Relaxed structures: TiN(001) on La2O3(0001) (A-type sesquioxide structure)

The metal film is strained to fit the substrate, and the learned potential PET-MAD placed it. DFT then relaxed the substrate's upper half and the film's two nearest planes, with the rest of the film rigid.

The substrate's slab alone (32 La and 48 O atoms), relaxed in r2SCAN+rVV10:
80
Lattice="0 6.8046 0 -15.7146 0 0 0 0 30.1526" pbc="T T F"
O -15.709 2.272 5.5
O -11.78 2.272 5.5
O -7.852 2.272 5.5
O -3.923 2.272 5.5
O -13.745 5.675 5.5
O -9.816 5.675 5.5
O -5.887 5.675 5.5
O -1.959 5.675 5.5
La -13.733 1.147 6.103
La -9.804 1.147 6.103
La -5.875 1.147 6.103
La -1.947 1.147 6.103
La -15.697 4.549 6.103
La -11.768 4.549 6.103
La -7.84 4.549 6.103
La -3.911 4.549 6.103
O -13.769 3.388 7.605
O -9.841 3.388 7.605
O -5.912 3.388 7.605
O -1.983 3.388 7.605
O -11.805 6.79 7.605
O -7.876 6.79 7.605
O -3.948 6.79 7.605
O -0.019 6.79 7.605
La -15.711 2.271 9.084
La -11.782 2.271 9.084
La -7.853 2.271 9.084
La -3.925 2.271 9.084
La -13.746 5.673 9.084
La -9.818 5.673 9.084
La -5.889 5.673 9.084
La -1.96 5.673 9.084
O -13.75 1.134 9.743
O -9.822 1.134 9.743
O -5.893 1.134 9.743
O -1.964 1.134 9.743
O -11.786 4.536 9.743
O -7.857 4.536 9.743
O -3.929 4.536 9.743
O 0 4.536 9.743
O -11.786 2.268 11.527
O -7.857 2.268 11.527
O -3.929 2.268 11.527
O 0 2.268 11.527
O -13.75 5.671 11.527
O -9.822 5.671 11.527
O -5.893 5.671 11.527
O -1.964 5.671 11.527
La -13.749 1.132 12.183
La -9.821 1.132 12.183
La -5.892 1.132 12.183
La -1.963 1.132 12.183
La -11.785 4.534 12.183
La -7.856 4.534 12.183
La -3.928 4.534 12.183
La 0.001 4.534 12.183
O -11.791 0.007 13.665
O -7.862 0.007 13.665
O -3.934 0.007 13.665
O -0.005 0.007 13.665
O -13.755 3.409 13.665
O -9.827 3.409 13.665
O -5.898 3.409 13.665
O -1.969 3.409 13.665
La -11.788 2.256 15.169
La -7.859 2.256 15.169
La -3.93 2.256 15.169
La -0.002 2.256 15.169
La -13.752 5.658 15.169
La -9.823 5.658 15.169
La -5.895 5.658 15.169
La -1.966 5.658 15.169
O -13.754 1.128 15.774
O -9.825 1.128 15.774
O -5.896 1.128 15.774
O -1.968 1.128 15.774
O -11.789 4.53 15.774
O -7.861 4.53 15.774
O -3.932 4.53 15.774
O -0.003 4.53 15.774

The strained film alone (48 N and 48 Ti atoms), relaxed in r2SCAN+rVV10:
96
Lattice="0 6.8046 0 -15.7146 0 0 0 0 30.1526" pbc="T T F"
N -12.773 0.159 18.006
N -3.606 0.726 18.006
N -10.154 1.293 18.006
N -0.987 1.86 18.006
N -7.535 2.427 18.006
N -14.082 2.994 18.006
N -4.916 3.561 18.006
N -11.463 4.128 18.006
N -2.297 4.695 18.006
N -8.844 5.262 18.006
N -15.392 5.829 18.006
N -6.225 6.396 18.006
Ti -8.189 0.442 18.159
Ti -14.737 1.009 18.159
Ti -5.57 1.576 18.159
Ti -12.118 2.143 18.159
Ti -2.951 2.71 18.159
Ti -9.499 3.277 18.159
Ti -0.332 3.844 18.159
Ti -6.88 4.411 18.159
Ti -13.428 4.978 18.159
Ti -4.261 5.546 18.159
Ti -10.809 6.113 18.159
Ti -1.642 6.68 18.159
N -8.189 0.442 20.145
N -14.737 1.009 20.145
N -5.57 1.576 20.145
N -12.118 2.143 20.145
N -2.951 2.71 20.145
N -9.499 3.277 20.145
N -0.332 3.844 20.145
N -6.88 4.412 20.145
N -13.428 4.978 20.145
N -4.261 5.546 20.145
N -10.809 6.113 20.145
N -1.642 6.68 20.145
Ti -12.773 0.159 20.167
Ti -3.606 0.726 20.167
Ti -10.154 1.293 20.167
Ti -0.987 1.86 20.167
Ti -7.535 2.427 20.167
Ti -14.082 2.994 20.167
Ti -4.916 3.561 20.167
Ti -11.463 4.128 20.167
Ti -2.297 4.695 20.167
Ti -8.844 5.262 20.167
Ti -15.392 5.829 20.167
Ti -6.225 6.396 20.167
N -12.773 0.159 22.269
Ti -8.19 0.442 22.269
N -3.606 0.726 22.269
Ti -14.738 1.009 22.269
N -10.154 1.293 22.269
Ti -5.571 1.576 22.269
N -0.987 1.86 22.269
Ti -12.118 2.143 22.269
N -7.535 2.427 22.269
Ti -2.952 2.71 22.269
N -14.083 2.994 22.269
Ti -9.499 3.277 22.269
N -4.916 3.561 22.269
Ti -0.333 3.844 22.269
N -11.464 4.128 22.269
Ti -6.88 4.412 22.269
N -2.297 4.695 22.269
Ti -13.428 4.978 22.269
N -8.845 5.262 22.269
Ti -4.261 5.546 22.269
N -15.392 5.829 22.269
Ti -10.809 6.113 22.269
N -6.226 6.396 22.269
Ti -1.642 6.68 22.269
Ti -12.773 0.159 24.381
N -8.19 0.442 24.381
Ti -3.606 0.726 24.381
N -14.738 1.009 24.381
Ti -10.154 1.293 24.381
N -5.571 1.576 24.381
Ti -0.987 1.86 24.381
N -12.118 2.143 24.381
Ti -7.535 2.427 24.381
N -2.952 2.71 24.381
Ti -14.083 2.994 24.381
N -9.499 3.277 24.381
Ti -4.916 3.561 24.381
N -0.333 3.844 24.381
Ti -11.464 4.128 24.381
N -6.88 4.412 24.381
Ti -2.297 4.695 24.381
N -13.428 4.978 24.381
Ti -8.845 5.262 24.381
N -4.261 5.546 24.381
Ti -15.392 5.829 24.381
N -10.809 6.113 24.381
Ti -6.226 6.396 24.381
N -1.642 6.68 24.381
